Relaxed structures from a DFT study of these cases:
- a 2-atom Pt cluster on Si(111), with one H on each top Si atom
- a single Pt adatom on Si(111), with one H on each top Si atom
- a 3-atom Pt cluster on Si(111), with one H on each top Si atom

They can include metastable forms and reference structures, such as a clean host or a free molecule. Learned potentials proposed many of the starting structures, and made any amorphous part.

A slab (H18PtSi54), relaxed in r2SCAN+rVV10 with the first 27 atoms held:
73
Lattice="11.531 0 0 -5.7655 9.9861 0 0 0 28.5" pbc="T T F"
H 1.922 1.11 2
H 5.766 1.11 2
H 9.609 1.11 2
H 0 4.438 2
H 3.844 4.438 2
H 7.687 4.438 2
H -1.922 7.767 2
H 1.922 7.767 2
H 5.766 7.767 2
Si 1.922 1.11 3.496
Si 5.766 1.11 3.496
Si 9.609 1.11 3.496
Si 0 4.438 3.496
Si 3.844 4.438 3.496
Si 7.687 4.438 3.496
Si -1.922 7.767 3.496
Si 1.922 7.767 3.496
Si 5.766 7.767 3.496
Si 0 0 4.28
Si 3.844 0 4.28
Si 7.687 0 4.28
Si -1.922 3.329 4.28
Si 1.922 3.329 4.28
Si 5.766 3.329 4.28
Si -3.844 6.657 4.28
Si 0 6.657 4.28
Si 3.844 6.657 4.28
Si -0.004 0.007 6.638
Si 7.683 0.007 6.638
Si 1.906 3.332 6.627
Si 5.775 3.333 6.626
Si -0.008 6.651 6.627
Si 3.839 6.663 6.633
Si 7.687 6.652 6.626
Si -1.925 9.984 6.628
Si 9.605 3.313 6.655
Si 3.839 2.233 7.364
Si -1.928 5.541 7.427
Si 1.913 5.553 7.419
Si 5.761 5.554 7.417
Si -3.853 8.871 7.409
Si -0.004 8.87 7.412
Si 3.837 8.885 7.429
Si 0.004 2.216 7.477
Si 7.671 2.216 7.478
Si 3.839 2.308 9.687
Si -1.93 5.558 9.781
Si 1.908 5.575 9.77
Si 5.762 5.576 9.767
Si -3.857 8.863 9.758
Si -0.008 8.858 9.762
Si 3.833 8.896 9.785
Si -0.008 2.237 9.864
Si 7.674 2.236 9.865
Si 1.963 1.106 10.447
Si 5.702 1.101 10.454
Si 3.831 4.487 10.513
Si -1.936 7.781 10.549
Si 1.911 7.783 10.549
Si 5.752 7.785 10.546
Si 9.597 1.116 10.6
Si -0.006 4.475 10.573
Si 7.67 4.475 10.571
Pt 3.832 1.256 11.926
H 3.834 4.456 12.009
H -1.941 7.773 12.043
H 1.899 7.783 12.045
H 5.762 7.784 12.041
H 9.596 1.077 12.095
H -0.008 4.513 12.068
H 7.665 4.513 12.066
H 2.138 1.094 12.176
H 5.524 1.089 12.18

A slab (H18PtSi54), relaxed in r2SCAN+rVV10 with the first 27 atoms held:
73
Lattice="11.531 0 0 -5.7655 9.9861 0 0 0 28.5" pbc="T T F"
H 1.922 1.11 2
H 5.766 1.11 2
H 9.609 1.11 2
H 0 4.438 2
H 3.844 4.438 2
H 7.687 4.438 2
H -1.922 7.767 2
H 1.922 7.767 2
H 5.766 7.767 2
Si 1.922 1.11 3.496
Si 5.766 1.11 3.496
Si 9.609 1.11 3.496
Si 0 4.438 3.496
Si 3.844 4.438 3.496
Si 7.687 4.438 3.496
Si -1.922 7.767 3.496
Si 1.922 7.767 3.496
Si 5.766 7.767 3.496
Si 0 0 4.28
Si 3.844 0 4.28
Si 7.687 0 4.28
Si -1.922 3.329 4.28
Si 1.922 3.329 4.28
Si 5.766 3.329 4.28
Si -3.844 6.657 4.28
Si 0 6.657 4.28
Si 3.844 6.657 4.28
Si 0.017 0.005 6.62
Si -1.925 3.333 6.627
Si 1.922 3.318 6.619
Si 5.764 3.313 6.621
Si 3.843 6.628 6.622
Si -3.845 6.661 6.629
Si -0.003 6.663 6.631
Si -1.911 9.975 6.644
Si 1.926 9.976 6.636
Si -0.002 2.225 7.406
Si 3.841 2.212 7.414
Si 7.688 2.215 7.408
Si 1.91 5.535 7.396
Si 5.772 5.531 7.394
Si -1.925 5.553 7.413
Si -3.846 8.876 7.437
Si 3.87 8.853 7.358
Si 0.013 8.869 7.467
Si 5.756 5.538 9.738
Si 1.904 5.572 9.737
Si 3.792 9.014 9.676
Si 3.832 2.245 9.761
Si -0.001 2.271 9.752
Si 7.662 2.256 9.755
Si -1.937 5.573 9.762
Si -3.874 8.915 9.806
Si -0.029 8.897 9.85
Si 5.75 1.148 10.548
Si 1.905 1.156 10.537
Si 9.6 1.199 10.497
Si -0.007 4.479 10.517
Si 3.821 4.468 10.519
Si 7.676 4.462 10.519
Si 1.932 7.786 10.483
Si 5.738 7.752 10.475
Si -1.964 7.778 10.561
Pt 3.801 7.827 11.814
H 9.605 1.14 11.989
H 1.906 1.167 12.032
H 5.753 1.19 12.042
H 3.828 4.438 12.011
H 0.004 4.47 12.012
H 7.665 4.46 12.013
H -1.98 7.741 12.055
H 5.6 7.695 12.142
H 3.204 7.4 13.228

A slab (H18PtSi54), relaxed in PBEsol with the first 27 atoms held:
73
Lattice="11.531 0 0 -5.7655 9.9861 0 0 0 28.5" pbc="T T F"
H 1.922 1.11 2
H 5.766 1.11 2
H 9.609 1.11 2
H 0 4.438 2
H 3.844 4.438 2
H 7.687 4.438 2
H -1.922 7.767 2
H 1.922 7.767 2
H 5.766 7.767 2
Si 1.922 1.11 3.496
Si 5.766 1.11 3.496
Si 9.609 1.11 3.496
Si 0 4.438 3.496
Si 3.844 4.438 3.496
Si 7.687 4.438 3.496
Si -1.922 7.767 3.496
Si 1.922 7.767 3.496
Si 5.766 7.767 3.496
Si 0 0 4.28
Si 3.844 0 4.28
Si 7.687 0 4.28
Si -1.922 3.329 4.28
Si 1.922 3.329 4.28
Si 5.766 3.329 4.28
Si -3.844 6.657 4.28
Si 0 6.657 4.28
Si 3.844 6.657 4.28
Si 0.018 0.005 6.618
Si -1.926 3.334 6.625
Si 1.921 3.317 6.617
Si 5.765 3.309 6.618
Si 3.842 6.624 6.619
Si -3.845 6.663 6.626
Si -0.003 6.665 6.629
Si -1.909 9.976 6.643
Si 1.927 9.975 6.633
Si 3.87 8.85 7.348
Si -0.004 2.225 7.402
Si 3.84 2.213 7.412
Si 7.689 2.214 7.405
Si 1.907 5.534 7.393
Si 5.774 5.528 7.384
Si -1.925 5.555 7.408
Si -3.844 8.878 7.433
Si 0.015 8.87 7.466
Si -0.004 2.273 9.746
Si 7.661 2.259 9.75
Si 5.76 5.543 9.725
Si 1.898 5.585 9.733
Si 3.779 9.016 9.662
Si 3.832 2.264 9.758
Si -1.938 5.576 9.755
Si -3.869 8.927 9.8
Si -0.031 8.904 9.846
Si 5.741 7.76 10.439
Si 1.907 1.168 10.529
Si 5.746 1.157 10.54
Si 9.598 1.198 10.49
Si -0.008 4.482 10.508
Si 3.819 4.491 10.515
Si 7.675 4.466 10.509
Si 1.922 7.793 10.495
Si -1.965 7.782 10.551
Pt 3.845 7.821 11.787
H 9.602 1.128 11.994
H 1.903 1.173 12.036
H 5.751 1.194 12.045
H -0.001 4.473 12.014
H 3.829 4.454 12.019
H 7.659 4.468 12.015
H -1.986 7.745 12.057
H 5.555 7.68 12.188
H 3.302 7.372 13.223

A slab (H18PtSi54), relaxed in rev-vdW-DF2 with the first 27 atoms held:
73
Lattice="11.531 0 0 -5.7655 9.9861 0 0 0 28.5" pbc="T T F"
H 1.922 1.11 2
H 5.766 1.11 2
H 9.609 1.11 2
H 0 4.438 2
H 3.844 4.438 2
H 7.687 4.438 2
H -1.922 7.767 2
H 1.922 7.767 2
H 5.766 7.767 2
Si 1.922 1.11 3.496
Si 5.766 1.11 3.496
Si 9.609 1.11 3.496
Si 0 4.438 3.496
Si 3.844 4.438 3.496
Si 7.687 4.438 3.496
Si -1.922 7.767 3.496
Si 1.922 7.767 3.496
Si 5.766 7.767 3.496
Si 0 0 4.28
Si 3.844 0 4.28
Si 7.687 0 4.28
Si -1.922 3.329 4.28
Si 1.922 3.329 4.28
Si 5.766 3.329 4.28
Si -3.844 6.657 4.28
Si 0 6.657 4.28
Si 3.844 6.657 4.28
Si 0.017 0.006 6.629
Si 1.921 3.319 6.628
Si 5.764 3.312 6.629
Si 9.604 3.334 6.636
Si 3.842 6.627 6.631
Si -3.846 6.663 6.638
Si -0.004 6.664 6.641
Si 1.926 9.976 6.646
Si -1.911 9.976 6.653
Si -0.004 2.226 7.424
Si 3.84 2.213 7.431
Si 7.687 2.216 7.427
Si 1.908 5.535 7.414
Si 5.771 5.531 7.413
Si -1.927 5.555 7.431
Si 3.872 8.853 7.376
Si -3.846 8.878 7.454
Si 0.013 8.87 7.487
Si 3.786 9.013 9.704
Si -0.005 2.273 9.778
Si 3.829 2.253 9.787
Si 7.659 2.258 9.781
Si 5.753 5.541 9.765
Si -1.941 5.575 9.789
Si 1.899 5.577 9.764
Si -3.877 8.922 9.831
Si -0.037 8.902 9.879
Si 9.597 1.2 10.533
Si 1.923 7.79 10.519
Si 5.737 7.755 10.509
Si 1.902 1.162 10.572
Si 5.745 1.155 10.583
Si -0.011 4.482 10.552
Si 3.816 4.476 10.557
Si 7.672 4.464 10.554
Si -1.971 7.781 10.597
Pt 3.795 7.83 11.873
H 9.602 1.148 12.035
H 1.903 1.172 12.077
H 5.748 1.196 12.088
H 3.823 4.435 12.058
H -0.001 4.472 12.058
H 7.661 4.462 12.059
H -1.989 7.744 12.101
H 5.615 7.698 12.19
H 3.181 7.393 13.291

A slab (H18Pt2Si54), relaxed in r2SCAN+rVV10 with the first 27 atoms held:
74
Lattice="11.531 0 0 -5.7655 9.9861 0 0 0 28.5" pbc="T T F"
H 1.922 1.11 2
H 5.766 1.11 2
H 9.609 1.11 2
H 0 4.438 2
H 3.844 4.438 2
H 7.687 4.438 2
H -1.922 7.767 2
H 1.922 7.767 2
H 5.766 7.767 2
Si 1.922 1.11 3.496
Si 5.766 1.11 3.496
Si 9.609 1.11 3.496
Si 0 4.438 3.496
Si 3.844 4.438 3.496
Si 7.687 4.438 3.496
Si -1.922 7.767 3.496
Si 1.922 7.767 3.496
Si 5.766 7.767 3.496
Si 0 0 4.28
Si 3.844 0 4.28
Si 7.687 0 4.28
Si -1.922 3.329 4.28
Si 1.922 3.329 4.28
Si 5.766 3.329 4.28
Si -3.844 6.657 4.28
Si 0 6.657 4.28
Si 3.844 6.657 4.28
Si 3.859 0.012 6.625
Si 7.694 0.006 6.641
Si 1.93 3.347 6.627
Si 9.576 3.348 6.625
Si 5.764 3.359 6.638
Si 3.82 6.641 6.649
Si -0.005 6.655 6.64
Si 7.676 6.655 6.636
Si 5.773 9.962 6.62
Si -0.021 2.218 7.296
Si 3.852 2.234 7.413
Si 7.669 2.229 7.438
Si -1.932 5.559 7.441
Si -3.824 8.877 7.402
Si 0.002 8.879 7.425
Si 3.852 8.867 7.419
Si 1.887 5.541 7.497
Si 5.749 5.578 7.482
Si 0.127 2.22 9.598
Si -3.8 8.878 9.745
Si 3.896 2.231 9.757
Si 7.654 2.287 9.801
Si -1.931 5.536 9.8
Si -0.012 8.872 9.776
Si 3.736 8.874 9.764
Si 1.845 5.482 9.889
Si 5.714 5.6 9.869
Si 9.62 1.19 10.361
Si 1.985 1.109 10.483
Si -1.919 7.758 10.55
Si 5.781 1.101 10.557
Si -0.092 4.333 10.62
Si 3.814 4.424 10.6
Si 7.652 4.495 10.592
Si 1.865 7.734 10.567
Si 5.787 7.863 10.555
Pt 4.832 9.635 11.819
H 1.988 1.159 11.976
Pt -0.597 2.476 11.959
H -1.941 7.785 12.044
H 5.752 1.112 12.051
H 3.831 4.368 12.093
H 7.677 4.474 12.085
H 1.868 7.816 12.059
H 5.773 8.071 12.196
H 10.777 0.919 12.973
H -0.647 3.178 13.377

A slab (H18Pt2Si54), relaxed in r2SCAN+rVV10 with the first 27 atoms held:
74
Lattice="11.531 0 0 -5.7655 9.9861 0 0 0 28.5" pbc="T T F"
H 1.922 1.11 2
H 5.766 1.11 2
H 9.609 1.11 2
H 0 4.438 2
H 3.844 4.438 2
H 7.687 4.438 2
H -1.922 7.767 2
H 1.922 7.767 2
H 5.766 7.767 2
Si 1.922 1.11 3.496
Si 5.766 1.11 3.496
Si 9.609 1.11 3.496
Si 0 4.438 3.496
Si 3.844 4.438 3.496
Si 7.687 4.438 3.496
Si -1.922 7.767 3.496
Si 1.922 7.767 3.496
Si 5.766 7.767 3.496
Si 0 0 4.28
Si 3.844 0 4.28
Si 7.687 0 4.28
Si -1.922 3.329 4.28
Si 1.922 3.329 4.28
Si 5.766 3.329 4.28
Si -3.844 6.657 4.28
Si 0 6.657 4.28
Si 3.844 6.657 4.28
Si 3.814 0.019 6.627
Si 7.675 0.007 6.646
Si 11.515 0.011 6.627
Si 1.899 3.341 6.62
Si 5.778 3.341 6.625
Si -3.841 6.656 6.63
Si -0.009 6.65 6.635
Si 3.842 6.662 6.633
Si 9.606 3.321 6.65
Si 3.836 2.255 7.361
Si -1.927 5.547 7.447
Si 1.92 5.553 7.43
Si 5.765 5.557 7.425
Si -3.869 8.879 7.402
Si -0.039 8.882 7.396
Si 3.836 8.881 7.43
Si 0.001 2.218 7.457
Si 7.672 2.221 7.474
Si 3.832 2.242 9.689
Si 0.12 8.806 9.742
Si -3.858 8.906 9.745
Si 0.035 2.198 9.824
Si -1.886 5.517 9.815
Si 1.956 5.514 9.784
Si 5.783 5.553 9.775
Si 3.885 8.88 9.783
Si 7.703 2.218 9.86
Si 5.721 1.103 10.437
Si 3.878 4.417 10.536
Si 2.008 7.72 10.548
Si -1.958 7.762 10.476
Si 5.795 7.768 10.547
Si 1.985 1.118 10.602
Si 9.634 1.101 10.589
Si 0.036 4.42 10.582
Si 7.694 4.457 10.578
Pt -1.035 9.512 11.793
H 3.875 4.381 12.03
H 1.959 7.748 12.04
H 5.799 7.777 12.041
H 9.639 1.078 12.082
H 0.03 4.444 12.075
H 7.67 4.493 12.073
H -1.93 7.885 12.104
Pt 2.613 1.01 12.721
H 1.197 1.632 12.925
H 4.329 0.354 13.191

A slab (H18Pt2Si54), relaxed in r2SCAN+rVV10 with the first 27 atoms held:
74
Lattice="11.531 0 0 -5.7655 9.9861 0 0 0 28.5" pbc="T T F"
H 1.922 1.11 2
H 5.766 1.11 2
H 9.609 1.11 2
H 0 4.438 2
H 3.844 4.438 2
H 7.687 4.438 2
H -1.922 7.767 2
H 1.922 7.767 2
H 5.766 7.767 2
Si 1.922 1.11 3.496
Si 5.766 1.11 3.496
Si 9.609 1.11 3.496
Si 0 4.438 3.496
Si 3.844 4.438 3.496
Si 7.687 4.438 3.496
Si -1.922 7.767 3.496
Si 1.922 7.767 3.496
Si 5.766 7.767 3.496
Si 0 0 4.28
Si 3.844 0 4.28
Si 7.687 0 4.28
Si -1.922 3.329 4.28
Si 1.922 3.329 4.28
Si 5.766 3.329 4.28
Si -3.844 6.657 4.28
Si 0 6.657 4.28
Si 3.844 6.657 4.28
Si -0.009 0.021 6.623
Si 7.647 0.021 6.61
Si 1.934 3.327 6.635
Si 5.737 3.318 6.636
Si 9.598 3.347 6.623
Si 0.01 6.666 6.642
Si 3.847 6.654 6.624
Si 7.681 6.653 6.636
Si -1.933 9.968 6.674
Si 3.808 8.901 7.306
Si -0.008 2.248 7.397
Si 7.672 2.239 7.406
Si 1.929 5.548 7.428
Si 5.763 5.539 7.428
Si -1.917 5.562 7.428
Si -3.891 8.863 7.45
Si 3.824 2.199 7.49
Si 0.012 8.871 7.491
Si 3.888 8.98 9.611
Si 0.031 2.26 9.737
Si 7.699 2.255 9.748
Si 1.981 5.532 9.785
Si 5.801 5.518 9.786
Si -1.874 5.551 9.781
Si -3.726 8.839 9.813
Si 3.861 2.181 9.881
Si 0.109 8.876 9.885
Si 5.696 7.758 10.391
Si 1.889 1.091 10.541
Si 9.628 1.171 10.481
Si 0.044 4.452 10.547
Si 2.099 7.755 10.515
Si 5.827 1.124 10.603
Si 3.885 4.426 10.592
Si 7.731 4.454 10.557
Si -1.819 7.746 10.595
Pt -4.952 9.496 11.862
H 9.556 1.19 11.974
H 0.029 4.431 12.042
Pt 4.053 8.276 12.027
H 5.871 1.161 12.097
H 7.72 4.433 12.051
H 3.865 4.487 12.085
H -1.882 7.718 12.086
H 2.425 7.617 12.154
H 5.395 8.782 13.01
H 0.909 0.565 13.058

A slab (H18Pt2Si54), relaxed in r2SCAN+rVV10 with the first 27 atoms held:
74
Lattice="11.531 0 0 -5.7655 9.9861 0 0 0 28.5" pbc="T T F"
H 1.922 1.11 2
H 5.766 1.11 2
H 9.609 1.11 2
H 0 4.438 2
H 3.844 4.438 2
H 7.687 4.438 2
H -1.922 7.767 2
H 1.922 7.767 2
H 5.766 7.767 2
Si 1.922 1.11 3.496
Si 5.766 1.11 3.496
Si 9.609 1.11 3.496
Si 0 4.438 3.496
Si 3.844 4.438 3.496
Si 7.687 4.438 3.496
Si -1.922 7.767 3.496
Si 1.922 7.767 3.496
Si 5.766 7.767 3.496
Si 0 0 4.28
Si 3.844 0 4.28
Si 7.687 0 4.28
Si -1.922 3.329 4.28
Si 1.922 3.329 4.28
Si 5.766 3.329 4.28
Si -3.844 6.657 4.28
Si 0 6.657 4.28
Si 3.844 6.657 4.28
Si 3.866 0.01 6.62
Si 7.699 0.002 6.636
Si 1.931 3.339 6.621
Si 9.58 3.346 6.62
Si 5.767 3.358 6.634
Si 3.822 6.635 6.647
Si 0.001 6.65 6.638
Si 7.681 6.654 6.631
Si 5.778 9.956 6.612
Si -0.018 2.209 7.28
Si 3.858 2.231 7.4
Si 7.675 2.226 7.423
Si -1.925 5.555 7.43
Si -3.814 8.874 7.385
Si 0.011 8.874 7.413
Si 3.861 8.859 7.402
Si 1.894 5.53 7.49
Si 5.756 5.576 7.471
Si 0.135 2.223 9.576
Si 3.903 2.234 9.74
Si -3.79 8.875 9.722
Si 3.747 8.877 9.744
Si 7.66 2.289 9.783
Si -1.921 5.537 9.787
Si -0.002 8.875 9.76
Si 1.855 5.485 9.884
Si 5.723 5.599 9.857
Si 9.625 1.189 10.327
Si 1.997 1.105 10.451
Si 5.791 1.104 10.533
Si 1.876 7.735 10.545
Si -1.906 7.757 10.524
Si 5.801 7.859 10.524
Si -0.08 4.33 10.591
Si 3.827 4.425 10.583
Si 7.664 4.495 10.573
Pt 4.866 9.646 11.78
H 1.996 1.153 11.944
Pt -0.588 2.466 11.932
H 5.766 1.111 12.026
H -1.93 7.788 12.018
H 1.892 7.818 12.037
H 3.851 4.358 12.075
H 7.691 4.468 12.065
H 5.791 8.086 12.169
H 10.782 0.908 12.963
H -0.647 3.257 13.303

A slab (H18Pt2Si54), relaxed in r2SCAN+rVV10 with the first 27 atoms held:
74
Lattice="11.531 0 0 -5.7655 9.9861 0 0 0 28.5" pbc="T T F"
H 1.922 1.11 2
H 5.766 1.11 2
H 9.609 1.11 2
H 0 4.438 2
H 3.844 4.438 2
H 7.687 4.438 2
H -1.922 7.767 2
H 1.922 7.767 2
H 5.766 7.767 2
Si 1.922 1.11 3.496
Si 5.766 1.11 3.496
Si 9.609 1.11 3.496
Si 0 4.438 3.496
Si 3.844 4.438 3.496
Si 7.687 4.438 3.496
Si -1.922 7.767 3.496
Si 1.922 7.767 3.496
Si 5.766 7.767 3.496
Si 0 0 4.28
Si 3.844 0 4.28
Si 7.687 0 4.28
Si -1.922 3.329 4.28
Si 1.922 3.329 4.28
Si 5.766 3.329 4.28
Si -3.844 6.657 4.28
Si 0 6.657 4.28
Si 3.844 6.657 4.28
Si 0.021 0.027 6.611
Si 7.672 0.003 6.62
Si 1.929 3.327 6.632
Si 5.739 3.317 6.634
Si 9.589 3.343 6.62
Si 3.844 6.625 6.62
Si 0.006 6.661 6.638
Si 7.68 6.666 6.637
Si -1.892 9.978 6.647
Si 3.861 8.87 7.274
Si -0.012 2.246 7.384
Si 7.669 2.226 7.399
Si 1.919 5.542 7.432
Si 5.766 5.534 7.424
Si -1.925 5.558 7.413
Si -3.838 8.899 7.404
Si 3.824 2.196 7.47
Si 0.029 8.861 7.49
Si 3.775 8.981 9.569
Si -0.025 2.262 9.722
Si 7.647 2.259 9.74
Si -3.794 8.787 9.747
Si -1.918 5.544 9.76
Si 5.72 5.486 9.785
Si 1.933 5.552 9.79
Si 3.822 2.154 9.856
Si 0.091 8.847 9.883
Si 5.688 7.737 10.333
Si 9.576 1.166 10.449
Si 1.826 1.091 10.523
Si 0.001 4.452 10.524
Si 7.682 4.458 10.533
Si -1.867 7.74 10.546
Si 5.787 1.098 10.582
Si 3.808 4.386 10.573
Si 2.061 7.751 10.592
Pt -5.019 9.382 11.78
H 9.533 1.147 11.943
Pt 3.928 8.254 11.936
H -0.015 4.416 12.018
H 7.688 4.433 12.027
H -1.947 7.713 12.037
H 5.831 1.153 12.074
H 3.818 4.42 12.065
H 1.627 0.969 12.174
H 5.354 8.902 12.967
H 3.268 7.762 13.288

A slab (H18Pt2Si54), relaxed in PBEsol with the first 27 atoms held:
74
Lattice="11.531 0 0 -5.7655 9.9861 0 0 0 28.5" pbc="T T F"
H 1.922 1.11 2
H 5.766 1.11 2
H 9.609 1.11 2
H 0 4.438 2
H 3.844 4.438 2
H 7.687 4.438 2
H -1.922 7.767 2
H 1.922 7.767 2
H 5.766 7.767 2
Si 1.922 1.11 3.496
Si 5.766 1.11 3.496
Si 9.609 1.11 3.496
Si 0 4.438 3.496
Si 3.844 4.438 3.496
Si 7.687 4.438 3.496
Si -1.922 7.767 3.496
Si 1.922 7.767 3.496
Si 5.766 7.767 3.496
Si 0 0 4.28
Si 3.844 0 4.28
Si 7.687 0 4.28
Si -1.922 3.329 4.28
Si 1.922 3.329 4.28
Si 5.766 3.329 4.28
Si -3.844 6.657 4.28
Si 0 6.657 4.28
Si 3.844 6.657 4.28
Si 3.87 0.013 6.616
Si 7.7 0.001 6.633
Si 1.933 3.342 6.617
Si 9.571 3.349 6.617
Si 5.764 3.359 6.634
Si 0.001 6.65 6.635
Si 3.822 6.633 6.645
Si 7.683 6.652 6.632
Si 5.78 9.946 6.608
Si -0.02 2.207 7.238
Si 3.855 2.231 7.4
Si 7.67 2.224 7.419
Si -1.923 5.555 7.432
Si -3.807 8.875 7.379
Si 0.013 8.873 7.407
Si 3.86 8.86 7.397
Si 1.893 5.53 7.487
Si 5.756 5.577 7.471
Si 0.123 2.24 9.53
Si 3.884 2.223 9.741
Si -3.79 8.878 9.715
Si 3.744 8.881 9.738
Si 7.648 2.292 9.777
Si -1.92 5.536 9.789
Si 0.001 8.873 9.752
Si 1.85 5.479 9.875
Si 5.715 5.589 9.854
Si 9.624 1.203 10.301
Si 1.957 1.109 10.449
Si 5.781 1.101 10.523
Si 1.877 7.73 10.535
Si -1.905 7.76 10.515
Si 5.803 7.851 10.493
Si -0.078 4.325 10.59
Si 3.818 4.416 10.573
Si 7.662 4.497 10.566
Pt 4.918 9.64 11.736
Pt -0.519 2.415 11.904
H 5.762 1.107 12.029
H 1.956 1.188 11.957
H -1.928 7.794 12.021
H 1.894 7.818 12.038
H 3.842 4.357 12.078
H 7.69 4.462 12.07
H 5.8 8.14 12.185
H 10.852 0.907 12.945
H -0.577 3.265 13.248

A slab (H18Pt2Si54), relaxed in rev-vdW-DF2 with the first 27 atoms held:
74
Lattice="11.531 0 0 -5.7655 9.9861 0 0 0 28.5" pbc="T T F"
H 1.922 1.11 2
H 5.766 1.11 2
H 9.609 1.11 2
H 0 4.438 2
H 3.844 4.438 2
H 7.687 4.438 2
H -1.922 7.767 2
H 1.922 7.767 2
H 5.766 7.767 2
Si 1.922 1.11 3.496
Si 5.766 1.11 3.496
Si 9.609 1.11 3.496
Si 0 4.438 3.496
Si 3.844 4.438 3.496
Si 7.687 4.438 3.496
Si -1.922 7.767 3.496
Si 1.922 7.767 3.496
Si 5.766 7.767 3.496
Si 0 0 4.28
Si 3.844 0 4.28
Si 7.687 0 4.28
Si -1.922 3.329 4.28
Si 1.922 3.329 4.28
Si 5.766 3.329 4.28
Si -3.844 6.657 4.28
Si 0 6.657 4.28
Si 3.844 6.657 4.28
Si 3.867 0.011 6.628
Si 7.699 0.002 6.645
Si 1.932 3.341 6.63
Si 9.578 3.347 6.629
Si 5.767 3.357 6.641
Si 0.001 6.651 6.646
Si 7.681 6.653 6.64
Si 5.779 9.955 6.621
Si 3.822 6.633 6.654
Si -0.017 2.21 7.294
Si 3.858 2.231 7.417
Si 7.674 2.226 7.441
Si -1.926 5.556 7.446
Si -3.813 8.874 7.402
Si 0.011 8.874 7.429
Si 3.861 8.858 7.417
Si 1.894 5.531 7.507
Si 5.755 5.574 7.486
Si 0.13 2.228 9.602
Si -3.792 8.877 9.747
Si 3.898 2.23 9.764
Si 7.657 2.291 9.81
Si -1.923 5.539 9.81
Si -0.002 8.875 9.784
Si 3.749 8.878 9.768
Si 1.856 5.487 9.908
Si 5.719 5.594 9.878
Si 9.625 1.189 10.358
Si 1.988 1.106 10.487
Si 5.788 1.104 10.565
Si -0.081 4.337 10.627
Si 3.824 4.421 10.614
Si 7.663 4.497 10.605
Si 1.877 7.737 10.578
Si -1.907 7.76 10.557
Si 5.801 7.855 10.551
Pt 4.869 9.643 11.841
H 2.009 1.153 11.99
Pt -0.591 2.475 11.991
H 5.763 1.111 12.07
H 3.85 4.357 12.117
H 7.685 4.474 12.108
H -1.931 7.79 12.061
H 1.889 7.818 12.08
H 5.786 8.062 12.212
H 10.772 0.913 13.033
H -0.66 3.295 13.36

A slab (H18Pt3Si54), relaxed in r2SCAN+rVV10 with the first 27 atoms held:
75
Lattice="11.531 0 0 -5.7655 9.9861 0 0 0 28.5" pbc="T T F"
H 1.922 1.11 2
H 5.766 1.11 2
H 9.609 1.11 2
H 0 4.438 2
H 3.844 4.438 2
H 7.687 4.438 2
H -1.922 7.767 2
H 1.922 7.767 2
H 5.766 7.767 2
Si 1.922 1.11 3.496
Si 5.766 1.11 3.496
Si 9.609 1.11 3.496
Si 0 4.438 3.496
Si 3.844 4.438 3.496
Si 7.687 4.438 3.496
Si -1.922 7.767 3.496
Si 1.922 7.767 3.496
Si 5.766 7.767 3.496
Si 0 0 4.28
Si 3.844 0 4.28
Si 7.687 0 4.28
Si -1.922 3.329 4.28
Si 1.922 3.329 4.28
Si 5.766 3.329 4.28
Si -3.844 6.657 4.28
Si 0 6.657 4.28
Si 3.844 6.657 4.28
Si 0.013 0.013 6.619
Si 3.838 0.018 6.634
Si 7.654 0.006 6.612
Si -1.912 3.33 6.64
Si 1.921 3.32 6.645
Si -0.011 6.648 6.63
Si 3.838 6.608 6.611
Si 7.677 6.664 6.644
Si 5.796 3.341 6.674
Si 3.824 8.855 7.218
Si 3.858 2.237 7.447
Si 1.903 5.543 7.437
Si -1.937 5.552 7.44
Si -3.844 8.886 7.43
Si -0.02 8.867 7.406
Si -0.01 2.216 7.461
Si 7.73 2.201 7.47
Si 5.762 5.576 7.5
Si 3.801 8.816 9.505
Si -0.033 2.22 9.836
Si 3.809 2.284 9.811
Si 7.655 2.323 9.835
Si -1.944 5.58 9.798
Si 1.88 5.559 9.797
Si -3.847 8.92 9.787
Si -0.024 8.89 9.756
Si 5.721 5.649 9.897
Si 5.736 1.142 10.452
Si 1.923 7.803 10.502
Si 5.693 7.932 10.527
Si 9.754 0.85 10.624
Si 1.918 1.149 10.562
Si -0.041 4.45 10.58
Si 3.803 4.49 10.6
Si 7.647 4.528 10.598
Si -1.937 7.803 10.555
Pt 7.806 0.908 11.83
H 5.881 1.153 12.043
H 1.952 1.143 12.057
H -0.034 4.476 12.075
H 3.757 4.456 12.094
H 7.697 4.503 12.092
H -1.921 7.814 12.051
Pt 4.551 9.091 12.177
H -5.551 9.618 12.492
Pt 2.138 8.252 12.713
H 2.274 6.695 12.809
H 7.631 0.027 13.265
